Relaxed surfaces of Hf2Co (I4/mcm)

Miller indices refer to the conventional cell with roughly a = 6.3 Å, c = 5.3 Å. A slab's termination, or an adsorbate's site, needn't be the most stable one. Unless it was free, the lattice is the bulk crystal's, which may come from another functional.

A (211) slab (20 Co and 40 Hf atoms), relaxed in r2SCAN:
60
Lattice="9.3957 0 0 4.5121 9.1904 0 0 0 26.2071" pbc="T T F"
Co 6.212 3.328 7.699
Co 13.166 7.923 7.699
Hf 10.825 3.93 7.93
Hf 8.384 8.525 7.93
Hf 0.867 0.79 8.21
Hf 7.16 0.857 8.152
Hf 7.821 5.385 8.21
Hf 4.718 5.452 8.152
Hf 3.939 2.264 8.739
Co 8.737 2.902 8.708
Hf 10.893 6.859 8.739
Co 6.295 7.498 8.708
Co 1.661 2.515 9.966
Co 8.615 7.111 9.966
Hf 6.382 3.255 10.158
Hf 3.94 7.851 10.158
Hf 2.547 0.075 10.607
Hf 5.61 0.129 10.623
Hf 3.169 4.724 10.623
Hf 9.501 4.671 10.607
Hf 8.749 1.573 11.029
Hf 6.307 6.168 11.029
Co 4.045 2.215 11.269
Co 10.999 6.81 11.269
Co 6.467 1.852 12.517
Co 4.025 6.447 12.517
Hf 1.771 2.469 12.675
Hf 8.725 7.064 12.675
Hf 4.952 4.005 13.025
Hf 11.906 8.6 13.025
Hf 7.999 3.914 13.182
Hf 5.558 8.509 13.182
Hf 4.227 0.855 13.532
Hf 11.181 5.45 13.532
Co 8.927 1.471 13.69
Co 6.485 6.067 13.69
Co 1.953 1.108 14.938
Co 8.907 5.703 14.938
Hf 6.645 1.75 15.178
Hf 4.203 6.345 15.178
Hf 3.451 3.248 15.6
Hf 9.783 3.194 15.585
Hf 7.342 7.789 15.585
Hf 10.405 7.843 15.6
Hf 9.012 0.068 16.049
Hf 6.57 4.663 16.049
Co 4.337 0.808 16.241
Co 11.291 5.403 16.241
Co 6.657 0.421 17.5
Hf 2.059 1.06 17.468
Co 4.215 5.016 17.5
Hf 9.013 5.655 17.468
Hf 5.131 2.533 17.997
Hf 12.085 7.128 17.997
Hf 8.234 2.466 18.055
Hf 5.792 7.061 18.055
Hf 2.126 3.989 18.277
Hf 9.08 8.584 18.277
Co 6.74 4.59 18.508
Co 13.694 9.185 18.508

A (101) slab (12 Co and 24 Hf atoms), relaxed in r2SCAN:
36
Lattice="5.2057 0 0 2.2676 9.984 0 0 0 25.9547" pbc="T T F"
Hf 2.836 4.35 7.609
Hf 6.573 9.342 7.609
Co 3.004 1.716 7.927
Co 1.535 6.708 7.927
Hf 5.536 2.223 8.165
Hf 4.067 7.215 8.165
Hf 5.601 4.932 9.578
Hf 4.132 9.924 9.578
Co 4.532 0.504 9.83
Co 3.063 5.496 9.83
Hf 3.182 2.862 10.178
Hf 6.918 7.854 10.178
Hf 0.547 2.093 11.632
Hf 4.284 7.085 11.632
Co 4.48 4.443 11.952
Co 3.011 9.435 11.952
Hf 3.332 0.03 12.262
Hf 1.863 5.022 12.262
Hf 3.343 2.763 13.692
Hf 1.874 7.755 13.692
Co 5.931 3.342 14.003
Co 4.462 8.334 14.003
Hf 0.922 0.7 14.322
Hf 4.659 5.692 14.322
Hf 2.024 4.922 15.777
Hf 5.761 9.914 15.777
Co 2.142 2.289 16.125
Co 5.879 7.281 16.125
Hf 4.81 2.853 16.377
Hf 3.341 7.845 16.377
Hf 1.139 0.57 17.79
Hf 4.876 5.562 17.79
Co 3.671 1.077 18.028
Co 2.202 6.069 18.028
Hf 2.369 3.435 18.346
Hf 6.106 8.427 18.346

A (332) slab (16 Co and 32 Hf atoms), relaxed in r2SCAN:
48
Lattice="8.8161 0 0 0 9.3957 0 0 0 24.2358" pbc="T T F"
Hf 2.204 4.385 7.696
Co 0.107 5.966 7.745
Co 4.301 5.966 7.745
Hf 2.204 7.483 7.721
Hf 0.747 1.447 7.838
Hf 3.661 1.447 7.838
Hf 6.612 5.069 8.724
Co 4.469 3.52 8.86
Co 8.755 3.52 8.86
Hf 6.612 2.008 8.96
Hf 5.032 8.261 9.01
Hf 8.192 8.261 9.01
Hf 0.69 5.831 10.132
Hf 3.718 5.831 10.132
Co 4.501 1.155 10.165
Co 8.723 1.155 10.165
Hf 2.204 2.756 10.183
Hf 2.204 9.086 10.189
Hf 6.612 0.246 11.451
Hf 5.078 3.47 11.481
Hf 8.146 3.47 11.481
Hf 6.612 6.557 11.452
Co 4.44 8.144 11.471
Co 8.784 8.144 11.471
Hf 0.67 1.042 12.753
Hf 3.738 1.042 12.753
Hf 2.204 4.265 12.784
Co 0.032 5.764 12.764
Co 4.376 5.764 12.764
Hf 2.204 7.351 12.783
Hf 6.612 4.821 14.045
Hf 6.612 1.756 14.051
Co 0.093 3.357 14.07
Co 4.315 3.357 14.07
Hf 5.098 8.077 14.103
Hf 8.126 8.077 14.103
Hf 0.624 5.647 15.225
Hf 3.784 5.647 15.225
Hf 2.204 2.503 15.274
Co 0.061 0.992 15.374
Co 4.347 0.992 15.374
Hf 2.204 8.838 15.512
Hf 5.155 3.065 16.396
Hf 8.069 3.065 16.396
Hf 6.612 0.127 16.539
Hf 6.612 6.425 16.513
Co 4.515 7.943 16.49
Co 8.71 7.943 16.49

A (312) slab (16 Co and 32 Hf atoms), relaxed in r2SCAN:
48
Lattice="5.2057 0 0 -0.6705 12.8667 0 0 0 27.3691" pbc="T T F"
Hf 4.643 4.401 7.802
Hf 1.873 6.39 7.771
Co 2.184 0.433 8.248
Co 4.439 6.791 8.26
Hf 4.821 0.82 8.669
Hf 2.08 3.09 8.825
Hf 3.224 8.985 9.137
Hf 0.476 11.035 9.146
Co 3.091 11.495 9.597
Co 0.831 5.164 9.709
Hf 3.376 5.645 10.268
Hf 0.63 7.805 10.298
Hf 2.362 0.769 10.693
Hf 4.754 2.947 10.764
Co 4.555 9.884 11.173
Co 2.185 3.453 11.343
Hf 1.919 10.372 11.715
Hf 4.282 12.517 11.782
Hf 0.904 5.565 12.368
Hf 3.366 7.803 12.414
Co 3.652 1.777 12.936
Co 0.749 8.203 12.884
Hf 1.04 2.216 13.379
Hf 3.485 4.351 13.476
Hf 4.66 10.358 13.892
Hf 1.899 12.493 13.989
Co 5.163 0.065 14.432
Co 2.189 6.506 14.484
Hf 4.778 6.906 14.954
Hf 2.034 9.144 14.999
Hf 3.862 2.192 15.586
Hf 1.02 4.337 15.653
Co 0.753 11.256 16.025
Co 3.589 4.825 16.195
Hf 3.391 11.761 16.604
Hf 1.247 1.073 16.675
Hf 2.309 6.904 17.07
Hf -0.437 9.064 17.1
Co 2.108 9.545 17.659
Co -0.152 3.214 17.77
Hf 2.462 3.675 18.222
Hf -0.285 5.724 18.231
Hf 0.859 11.618 18.542
Hf 3.994 1.023 18.699
Co 1.425 1.409 19.12
Co 3.705 7.917 19.108
Hf 1.066 8.319 19.597
Hf 3.502 10.308 19.566
